Relaxed structures from a DFT study of rutile TiO2 with 2 Al for Ti and 1 O vacancy in 16 formula units; lowest arrangement found, (101) film clamped to the lattice of IrO2

They can include metastable forms, forms that only their symmetry keeps from distorting, and reference structures, such as a clean host or a free molecule. Many lattices were held, and may come from another functional. Learned potentials proposed many of the starting structures, and made any amorphous part.

A crystal, started in the rutile structure (2 Al, 31 O and 14 Ti atoms), relaxed in PBEsol while clamped as a (101) film:
47
Lattice="4.9634 4.5093 5.6597 4.3673 4.5187 -6.0932 -4.876 4.4356 -5.6601" pbc="T T T"
O 0.426 8.044 -10.301
O 1.173 10.346 -8.908
Ti -0.171 9.095 -8.771
Ti 2.29 11.438 -7.677
Ti 2.03 6.708 -7.479
O 0.666 8.136 -7.319
Al -2.629 6.649 -7.195
O 3.005 7.603 -6.031
O 1.206 5.813 -5.945
Ti -4.764 4.523 -5.667
O -3.42 5.758 -5.727
O 5.374 8.061 -4.667
O 3.597 5.391 -4.556
Ti 2.177 6.703 -4.55
O 3.591 9.886 -4.581
O 0.717 3.513 -4.455
O 0.806 8.133 -4.528
O -1.047 5.367 -4.371
Al -2.485 6.646 -4.343
Ti 2.463 11.44 -4.315
Ti 4.562 8.964 -3.201
O 6.02 10.323 -3.219
O 3.118 7.634 -3.088
Ti -0.105 4.453 -2.991
O 1.353 5.809 -3.012
Ti 0.123 9.092 -3.004
O 1.474 10.339 -2.987
O -1.548 3.119 -2.877
O 3.157 3.228 -2.927
O 5.533 8.029 -1.718
O 3.818 5.465 -1.591
Ti 2.294 6.73 -1.605
O 3.766 9.881 -1.638
O 0.861 3.542 -1.516
O 0.87 8.037 -1.537
O -0.924 5.368 -1.417
O 7.84 7.625 -0.364
Ti 4.67 8.999 -0.263
Ti 4.429 4.291 -0.207
O 3.232 7.658 -0.152
O 3.145 3.088 -0.147
O 1.516 5.794 -0.069
Ti 0.093 4.399 -0.05
O 3.966 5.465 1.232
Ti 2.443 6.728 1.333
O 3.437 3.223 2.621
O 4.041 5.384 4.206

A crystal, started in the rutile structure (IrO2), loosely relaxed in r2SCAN+rVV10 with the lattice free:
{"group": "P4_2/mnm", "cell": {"a": 4.474, "c": 3.161}, "sites": [["Ir", "2a", 0, 0, 0], ["O", "4f", 0.1912, 0.8088, 0.5]]}

A crystal, started in the rutile structure (2 Al, 31 O and 14 Ti atoms), relaxed in r2SCAN+rVV10 while clamped as a (101) film:
47
Lattice="4.9359 4.5098 5.6754 4.3764 4.5184 -6.1061 -4.8509 4.4377 -5.6754" pbc="T T T"
O 0.455 8.046 -10.331
O 1.192 10.349 -8.95
Ti -0.148 9.102 -8.798
Ti 2.305 11.44 -7.7
Ti 2.047 6.707 -7.474
O 0.69 8.143 -7.343
Al -2.603 6.653 -7.216
O 1.215 5.818 -5.964
O 3.022 7.597 -6.048
Ti -0.282 4.494 -5.896
Ti -4.736 4.525 -5.687
O -3.395 5.766 -5.749
O 5.383 8.062 -4.681
O 3.599 5.388 -4.575
O 3.592 9.883 -4.601
O 0.726 3.516 -4.475
Ti 2.186 6.705 -4.539
O 0.822 8.141 -4.542
O -1.038 5.372 -4.388
Al -2.467 6.651 -4.362
Ti 2.465 11.438 -4.333
Ti 4.56 8.966 -3.165
O 6.014 10.325 -3.229
O 3.122 7.632 -3.098
Ti -0.096 4.452 -2.956
O 1.357 5.811 -3.024
Ti 0.127 9.098 -3.014
O 1.475 10.345 -2.986
O -1.535 3.118 -2.889
O 3.156 3.223 -2.939
O 5.523 8.028 -1.729
O 3.817 5.467 -1.598
Ti 2.293 6.731 -1.586
O 3.759 9.884 -1.648
O 0.867 3.545 -1.523
O 0.872 8.039 -1.546
O -0.924 5.366 -1.432
O 7.83 7.626 -0.369
O 3.14 3.085 -0.152
Ti 4.423 4.289 -0.211
O 3.221 7.663 -0.154
O 1.512 5.795 -0.074
Ti 0.099 4.393 -0.01
O 3.953 5.466 1.228
Ti 2.433 6.729 1.358
O 3.419 3.219 2.622
O 4.016 5.382 4.212

A crystal, started in the rutile structure (IrO2), loosely relaxed in LDA with the lattice free:
{"group": "P4_2/mnm", "cell": {"a": 4.44, "c": 3.14}, "sites": [["Ir", "2a", 0, 0, 0], ["O", "4f", 0.191, 0.809, 0.5]]}

A crystal, started in the rutile structure (2 Al, 31 O and 14 Ti atoms), relaxed in LDA while clamped as a (101) film:
47
Lattice="4.9152 4.4749 5.6094 4.3357 4.4825 -6.056 -4.8333 4.4044 -5.6094" pbc="T T T"
O 0.425 7.978 -10.231
O 1.169 10.265 -8.849
Ti -0.17 9.022 -8.714
Ti 2.273 11.352 -7.633
Ti 2.017 6.659 -7.406
O 0.663 8.071 -7.27
Al -2.605 6.598 -7.141
O 2.982 7.545 -5.995
O 1.199 5.763 -5.909
Ti -0.283 4.458 -5.838
O -3.391 5.712 -5.685
Ti -4.732 4.483 -5.621
O 5.332 7.994 -4.645
O 3.563 9.812 -4.567
O 3.569 5.351 -4.534
Ti 2.161 6.657 -4.498
O 0.8 8.069 -4.502
O 0.713 3.487 -4.433
O -1.038 5.331 -4.343
Al -2.464 6.596 -4.312
Ti 2.44 11.351 -4.293
O 5.968 10.24 -3.211
O 3.09 7.579 -3.075
Ti 4.528 8.898 -3.143
O 1.341 5.762 -2.997
Ti 0.115 9.019 -2.983
O 1.462 10.261 -2.977
O -1.536 3.101 -2.857
O 3.135 3.207 -2.912
Ti -0.098 4.419 -2.927
O 5.484 7.964 -1.724
O 3.788 5.43 -1.594
Ti 2.278 6.679 -1.576
O 3.733 9.808 -1.64
O 0.851 3.513 -1.512
O 0.857 7.973 -1.532
O -0.918 5.331 -1.413
O 7.777 7.573 -0.382
O 3.116 3.067 -0.157
Ti 4.394 4.263 -0.219
O 3.2 7.603 -0.159
O 1.5 5.747 -0.077
Ti 0.094 4.368 -0.009
O 3.929 5.429 1.21
Ti 2.423 6.678 1.339
O 3.407 3.203 2.583
O 4.001 5.346 4.158
